Relaxed structures from a DFT study of a stack of amorphous Hf0.5Zr0.5O2 on amorphous SiO2

They can include metastable forms and reference structures, such as a clean host or a free molecule. Learned potentials proposed many of the starting structures, and made any amorphous part.

A periodic cell (Hf20O150Si35Zr20), relaxed in r2SCAN:
225
Lattice="11 0 0 0 11 0 0 0 24.4819" pbc="T T T"
O 7.067 3.726 0.078
Hf 8.023 7.367 0.142
Si 8.013 2.401 0.2
Zr 3.29 10.764 0.262
O 0.768 8.694 0.474
O 1.207 3.304 0.563
O 7.042 1.283 0.935
Hf 4.313 7.594 0.938
O 9.321 2.82 1.101
Zr 10.618 4.672 1.175
O 6.231 7.992 1.223
O 1.575 0.273 1.3
Hf 10.792 10.303 1.276
O 9.058 8.753 1.375
O 8.689 5.894 1.522
Zr 7.287 10.12 1.483
O 3.984 0.88 1.901
O 3.395 9.261 1.933
O 9.086 0.179 1.995
Zr 2.242 2.143 2.094
O 0.631 5.943 2.328
O 4.218 3.354 2.504
O 3.421 6.706 2.514
Hf 5.688 1.95 2.734
O 5.862 10.811 2.948
O 0.243 1.625 3.017
O 7.4 3.016 2.998
O 0.23 9.117 2.967
Hf 9.284 1.933 3.126
O 9.818 4.168 3.247
Hf 7.872 4.996 3.223
Hf 1.673 7.662 3.305
O 7.553 9.123 3.289
O 1.705 3.614 3.445
Zr 9.355 8.258 3.41
O 5.941 5.476 3.647
Zr 3.726 10.477 3.557
Zr 3.935 5.022 3.687
O 2.572 1.051 3.97
O 8.218 0.617 4.373
Zr 0.368 5.041 4.4
O 8.35 6.649 4.354
O 10.942 7.154 4.495
O 2.736 8.796 4.577
O 5.368 1.709 4.671
O 2.191 6.028 4.676
Zr 6.722 10.095 4.878
Hf 1.141 2.037 5.021
O 10.011 2.381 5.22
O 9.248 9.1 5.32
O 4.721 10.178 5.262
O 3.893 3.898 5.39
O 7.63 4.412 5.444
O 6.171 8.164 5.491
O 4.469 6.31 5.648
O 0.313 0.202 5.651
Zr 6.519 6.203 5.737
O 1.275 3.91 5.881
Zr 9.235 0.377 6.105
O 10.171 5.34 6.117
Hf 4.157 8.383 6.211
Zr 9.823 7.355 6.318
Hf 4.474 2.207 6.396
Zr 9.047 3.65 6.628
O 2.448 1.645 6.651
Hf 2.775 5.185 6.656
O 7.324 10.66 6.736
O 8.034 6.769 7.129
O 8.408 1.838 7.223
O 0.511 8.058 7.199
Zr 0.918 10.111 7.186
O 2.853 9.729 7.382
O 3.183 7.035 7.546
O 4.9 0.568 7.591
O 5.94 2.903 7.648
O 9.872 10.302 7.77
O 3.45 3.702 7.995
O 5.124 8.745 7.964
O 0.024 3.037 8.094
O 1.274 5.516 8.095
O 5.821 5.76 8.17
Zr 6.788 0.986 8.293
Zr 1.855 2.252 8.568
O 8.786 4.235 8.572
O 0.966 0.424 8.705
Hf 1.678 7.419 8.88
Hf 7.784 6.035 9.03
Hf 4.044 10.345 9.023
Hf 5.12 4.012 9.32
Zr 10.83 4.634 9.305
O 9.784 6.51 9.316
Hf 4.904 7.367 9.406
O 3.366 1.278 9.579
O 8.447 1.127 9.724
O 3.191 8.511 9.722
O 0.438 8.922 9.694
O 6.08 10.453 9.677
Zr 10.144 10.776 9.767
O 6.935 7.599 9.886
O 3.796 5.787 10.008
O 5.975 2.212 10.126
O 6.878 4.632 10.282
O 1.411 3.549 10.371
O 1.09 6.27 10.577
Hf 7.979 2.911 10.658
O 9.066 9.273 10.734
O 9.845 3.694 10.984
Zr 10.416 7.663 11.006
O 10.913 0.919 11.133
O 4.005 3.637 11.096
Zr 7.058 9.367 11.092
O 3.894 10.575 11.348
O 5.105 8.299 11.371
Hf 4.204 1.663 11.473
Hf 2.603 5.064 11.527
Hf 0.288 2.623 11.964
O 8.968 6.62 12.021
Si 4.176 9.287 12.281
O 7.365 10.899 12.271
O 2.386 1.879 12.426
O 7.855 2.443 12.53
O 0.369 7.883 12.695
O 5.434 1.562 12.994
Si 7.001 1.201 13.148
O 1.027 4.346 13.064
O 3.48 5.903 13.093
O 7.267 8.2 13.102
O 2.929 8.682 13.111
Si 8.396 7.046 13.447
O 5.221 9.731 13.478
O 0.316 1.888 13.835
Si 1.847 1.418 13.919
O 1.979 10.847 14.095
Si 0.067 7.604 14.248
Si 6.155 8.666 14.249
O 7.703 5.86 14.293
O 9.643 4.159 14.356
O 9.463 7.793 14.425
Si 0.241 4.562 14.514
Si 4.313 6.037 14.462
O 5.346 7.308 14.515
Si 2.319 9.342 14.475
O 7.417 0.929 14.687
O 5.062 4.609 14.691
O 0.436 6.138 14.771
O 2.779 2.165 14.987
O 0.988 8.646 15.058
Si 8.402 4.744 15.247
O 7.017 9.392 15.412
O 3.418 9.305 15.662
O 7.215 3.79 15.84
O 3.456 6.282 15.838
O 0.699 3.868 15.899
Si 7.636 10.86 15.857
Si 5.597 3.904 16.056
O 4.933 2.452 16.366
O 9.186 10.91 16.355
Si 3.381 2 16.475
O 9.135 5.416 16.52
O 3.083 0.512 17
O 0.29 1.436 16.952
Si 3.358 9.941 17.146
O 6.813 0.29 17.173
Si 0.883 2.95 17.208
O 5.071 4.826 17.304
Si 4.193 6.203 17.288
O 2.486 2.924 17.465
O 5.294 7.366 17.539
Si 9.991 0.66 17.555
O 4.752 9.849 17.88
Si 8.916 5.712 18.083
O 2.352 9.074 18.066
O 7.591 6.546 18.29
Si 6.166 10.383 18.322
O 9.138 1.811 18.351
O 3.087 6.475 18.441
O 0.146 3.483 18.559
O 10.168 6.562 18.621
Si 6.427 7.531 18.685
O 7.017 9.043 18.654
O 10.358 10.572 18.702
O 8.699 4.342 18.902
Si 2.585 7.871 19.139
Si 9.684 3.106 19.174
O 5.984 0.272 19.637
O 1.201 7.583 19.851
Si 10.657 7.228 19.998
O 5.891 7.127 20.164
Si 9.895 10.209 20.215
O 3.623 8.367 20.297
O 9.871 8.603 20.357
O 8.425 10.771 20.569
Si 7.023 0.522 20.826
O 9.69 2.865 20.792
O 7.217 2.109 20.935
O 10.445 6.165 21.211
Si 4.714 7.562 21.191
O 10.934 10.914 21.246
Si 8.38 2.867 21.755
O 3.946 6.286 21.826
O 7.831 4.34 22.115
O 6.333 10.994 22.178
O 5.391 8.521 22.332
Si 0.442 0.337 22.712
O 1.009 1.875 22.711
O 1.045 7.502 22.675
O 5.216 4.227 22.786
Si 10.658 6.598 22.762
O 2.607 4.119 22.892
Si 3.891 5.147 22.995
O 1.738 10.28 23.035
Si 6.115 9.733 23.13
O 8.569 2.073 23.175
Si 6.706 4.643 23.253
O 9.427 7.473 23.27
Si 1.972 2.819 23.635
O 6.782 6.183 23.639
Si 1.606 8.67 23.605
O 10.78 5.364 23.818
O 10.434 0.023 23.906
O 7.491 9.336 23.895
O 3.185 8.601 23.978
O 3.091 1.815 24.255
O 3.94 5.916 24.412
O 5.253 10.252 24.423

A periodic cell (Hf20O150Si35Zr20), relaxed in HSE06:
225
Lattice="11 0 0 0 11 0 0 0 24.4819" pbc="T T T"
O 7.049 3.713 0.083
Si 8.002 2.398 0.206
Hf 8.023 7.371 0.155
Zr 3.299 10.772 0.268
O 0.759 8.715 0.485
O 1.194 3.295 0.572
O 7.037 1.282 0.948
Hf 4.316 7.603 0.936
O 9.307 2.825 1.105
Zr 10.611 4.67 1.173
O 6.231 8.009 1.227
O 1.593 0.264 1.31
Hf 10.797 10.323 1.299
O 9.039 8.753 1.397
O 8.7 5.886 1.529
Zr 7.283 10.119 1.497
O 3.977 0.896 1.911
O 3.433 9.285 1.921
O 9.066 0.172 1.993
Zr 2.22 2.123 2.101
O 0.644 5.907 2.326
O 4.207 3.378 2.539
O 3.427 6.711 2.511
Hf 5.671 1.961 2.741
O 0.217 1.559 3.006
O 7.391 3.021 3.006
O 0.22 9.103 2.968
O 5.858 10.82 2.951
Hf 9.273 1.921 3.124
O 9.818 4.158 3.245
Hf 7.888 4.99 3.231
Hf 1.662 7.643 3.305
O 7.553 9.146 3.308
O 1.634 3.552 3.45
Zr 9.349 8.278 3.425
Zr 3.724 10.478 3.549
Zr 3.977 5.054 3.702
O 5.961 5.503 3.654
O 2.556 1.035 3.965
O 8.22 0.611 4.382
Zr 0.382 5.016 4.382
O 8.347 6.667 4.353
O 10.938 7.131 4.471
O 2.746 8.787 4.545
O 5.354 1.705 4.674
O 2.199 6.009 4.659
Zr 6.708 10.114 4.877
Hf 1.132 2.022 5.022
O 10.005 2.374 5.218
O 4.712 10.172 5.245
O 9.276 9.085 5.329
O 3.894 3.906 5.383
O 7.634 4.433 5.443
O 6.173 8.184 5.497
O 4.49 6.312 5.64
O 0.301 0.202 5.683
Zr 6.54 6.238 5.718
O 1.276 3.906 5.871
Zr 9.225 0.389 6.115
O 10.174 5.324 6.078
Hf 4.147 8.385 6.201
Zr 9.832 7.33 6.288
Hf 4.466 2.215 6.399
Zr 9.046 3.657 6.61
Hf 2.768 5.175 6.647
O 2.445 1.655 6.655
O 7.325 10.676 6.723
O 8.053 6.763 7.119
O 8.398 1.854 7.213
O 0.485 8.061 7.191
Zr 0.889 10.108 7.21
O 2.826 9.72 7.379
O 3.167 7.03 7.519
O 4.902 0.569 7.586
O 5.934 2.896 7.65
O 9.864 10.337 7.782
O 3.45 3.699 7.992
O 5.106 8.742 7.957
O 0.049 3.039 8.108
O 1.266 5.52 8.086
O 5.828 5.765 8.185
Zr 6.783 0.988 8.286
O 8.819 4.257 8.535
Zr 1.859 2.244 8.567
O 0.966 0.425 8.716
Hf 1.677 7.422 8.863
Hf 7.795 6.029 9.024
Hf 4.042 10.34 9.01
Hf 5.128 4.011 9.316
Zr 10.842 4.633 9.304
O 9.791 6.497 9.34
Hf 4.912 7.368 9.405
O 3.366 1.275 9.579
O 8.44 1.115 9.708
O 3.195 8.503 9.711
O 0.431 8.921 9.678
O 6.086 10.448 9.656
Zr 10.144 10.782 9.773
O 6.939 7.598 9.877
O 3.814 5.785 10.012
O 5.98 2.207 10.119
O 6.904 4.611 10.261
O 1.415 3.556 10.374
O 1.1 6.274 10.562
Hf 7.987 2.888 10.658
O 9.074 9.275 10.725
O 9.85 3.682 10.963
Zr 10.419 7.666 10.995
O 10.89 0.927 11.134
O 4.008 3.635 11.087
Zr 7.065 9.366 11.063
O 3.904 10.577 11.342
O 5.118 8.319 11.363
Hf 4.208 1.662 11.47
Hf 2.613 5.069 11.519
Hf 0.295 2.626 11.963
O 8.973 6.633 12.005
Si 4.186 9.296 12.28
O 7.348 10.881 12.252
O 2.388 1.881 12.431
O 7.869 2.415 12.522
O 0.373 7.859 12.679
O 5.446 1.558 12.983
Si 7.005 1.181 13.137
O 1.012 4.345 13.069
O 3.485 5.896 13.096
O 7.268 8.2 13.082
O 2.935 8.695 13.106
Si 8.399 7.051 13.429
O 5.22 9.728 13.487
O 0.318 1.895 13.833
Si 1.843 1.417 13.92
O 1.959 10.847 14.082
Si 0.067 7.597 14.231
Si 6.165 8.661 14.235
O 7.713 5.863 14.272
O 9.638 4.161 14.383
O 9.466 7.796 14.402
Si 0.235 4.56 14.522
Si 4.32 6.039 14.461
O 5.357 7.305 14.502
Si 2.311 9.348 14.466
O 7.436 0.903 14.669
O 5.062 4.612 14.696
O 0.426 6.136 14.772
O 2.776 2.144 14.997
O 0.984 8.642 15.036
Si 8.395 4.763 15.253
O 7.037 9.377 15.394
O 3.391 9.325 15.666
O 7.211 3.808 15.843
O 3.477 6.294 15.84
Si 7.646 10.844 15.845
O 0.696 3.871 15.908
Si 5.594 3.908 16.059
O 4.926 2.459 16.366
O 9.187 10.904 16.367
Si 3.38 2.001 16.484
O 9.103 5.46 16.523
O 3.094 0.52 17.029
O 0.285 1.439 16.95
O 6.801 0.27 17.145
Si 0.88 2.948 17.213
Si 3.35 9.947 17.154
O 5.066 4.823 17.308
Si 4.208 6.208 17.29
O 2.481 2.924 17.467
O 5.326 7.348 17.546
Si 9.994 0.66 17.56
O 4.75 9.83 17.872
Si 8.922 5.719 18.095
O 2.351 9.083 18.082
Si 6.161 10.377 18.306
O 9.141 1.807 18.354
O 3.103 6.493 18.437
O 7.614 6.555 18.361
O 0.15 3.468 18.57
O 10.185 6.548 18.635
Si 6.434 7.534 18.706
O 7.013 9.046 18.657
O 10.377 10.585 18.71
O 8.708 4.333 18.882
Si 2.592 7.876 19.145
Si 9.684 3.1 19.176
O 5.994 0.282 19.609
O 1.213 7.569 19.855
Si 10.669 7.227 20.006
O 5.885 7.144 20.18
Si 9.906 10.213 20.217
O 3.62 8.37 20.311
O 9.893 8.609 20.349
O 8.431 10.768 20.553
Si 7.027 0.509 20.807
O 9.671 2.869 20.793
O 7.209 2.092 20.945
O 10.453 6.179 21.228
Si 4.706 7.561 21.204
O 10.928 10.915 21.265
Si 8.364 2.86 21.761
O 3.939 6.279 21.823
O 7.812 4.329 22.121
O 6.333 10.954 22.142
O 5.38 8.501 22.36
Si 0.448 0.346 22.724
O 1.018 1.879 22.711
O 1.035 7.524 22.694
O 5.208 4.233 22.795
Si 10.656 6.612 22.778
O 2.607 4.119 22.912
Si 3.886 5.151 23
O 1.741 10.291 23.047
Si 6.113 9.726 23.13
O 8.556 2.075 23.183
Si 6.697 4.638 23.263
O 9.419 7.477 23.279
Si 1.97 2.82 23.648
Si 1.598 8.69 23.621
O 6.79 6.169 23.666
O 10.781 5.384 23.836
O 10.452 0.043 23.926
O 7.481 9.339 23.91
O 3.173 8.618 23.997
O 3.08 1.816 24.276
O 3.938 5.932 24.405
O 5.245 10.275 24.401
